Relaxed structures: Fm-3m RbF(100) on Fd-3m Ge(100)

1 cell of RbF(100) on 1 of Ge(100), with [01-1] along [011]; the film is strained by +1.2% and +1.2% in the plane and −0.2% along its normal. The learned potential PET-MAD placed the film on the substrate, for up to three pairs of terminations. DFT then relaxed up to 6 Å on each side of the interface, with the rest of the substrate held and the rest of the film rigid, and the same atoms of each slab alone.

The interface (7 F, 16 Ge, 2 H and 7 Rb atoms), relaxed in r2SCAN+rVV10:
32
Lattice="4.0008 0 0 0 4.0008 0 0 0 56" pbc="T T F"
H 1.194 2.016 7.581
H 2.812 2.007 7.586
Ge 0.005 2.009 8.525
Ge 0.003 0.008 9.903
Ge 2.004 0.005 11.312
Ge 2.001 2.005 12.733
Ge 0 2 14.149
Ge 0 0 15.564
Ge 2 0 16.978
Ge 2 2 18.393
Ge 0 2 19.807
Ge 0 0 21.222
Ge 2 0 22.636
Ge 2 2 24.051
Ge 0.001 2 25.472
Ge 3.984 4 26.903
Ge 1.956 3.998 28.377
Ge 2.943 1.998 29.492
F 2.242 1.996 31.768
Rb 0.366 3.996 31.796
Rb 2.301 1.985 34.57
F 0.295 3.985 34.588
F 2.285 1.981 37.358
Rb 0.284 3.982 37.358
Rb 2.285 1.981 40.145
F 0.284 3.982 40.145
F 2.285 1.981 42.932
Rb 0.284 3.982 42.932
Rb 2.295 1.99 45.717
F 0.283 3.985 45.746
F 2.284 1.981 48.459
Rb 0.284 3.983 48.509

The strained slab of Fm-3m RbF(100) alone (7 F and 7 Rb atoms), relaxed in r2SCAN+rVV10:
14
Lattice="4.0008 0 0 0 4.0008 0 0 0 30.24" pbc="T T F"
F 2.242 1.97 6.806
Rb 0.242 3.971 6.754
F 0.241 3.972 9.523
Rb 2.242 1.97 9.553
F 2.243 1.969 12.334
Rb 0.243 3.969 12.334
Rb 2.243 1.969 15.122
F 0.243 3.969 15.122
F 2.243 1.969 17.909
Rb 0.243 3.969 17.909
Rb 2.253 1.978 20.694
F 0.241 3.973 20.723
F 2.243 1.968 23.435
Rb 0.243 3.97 23.486
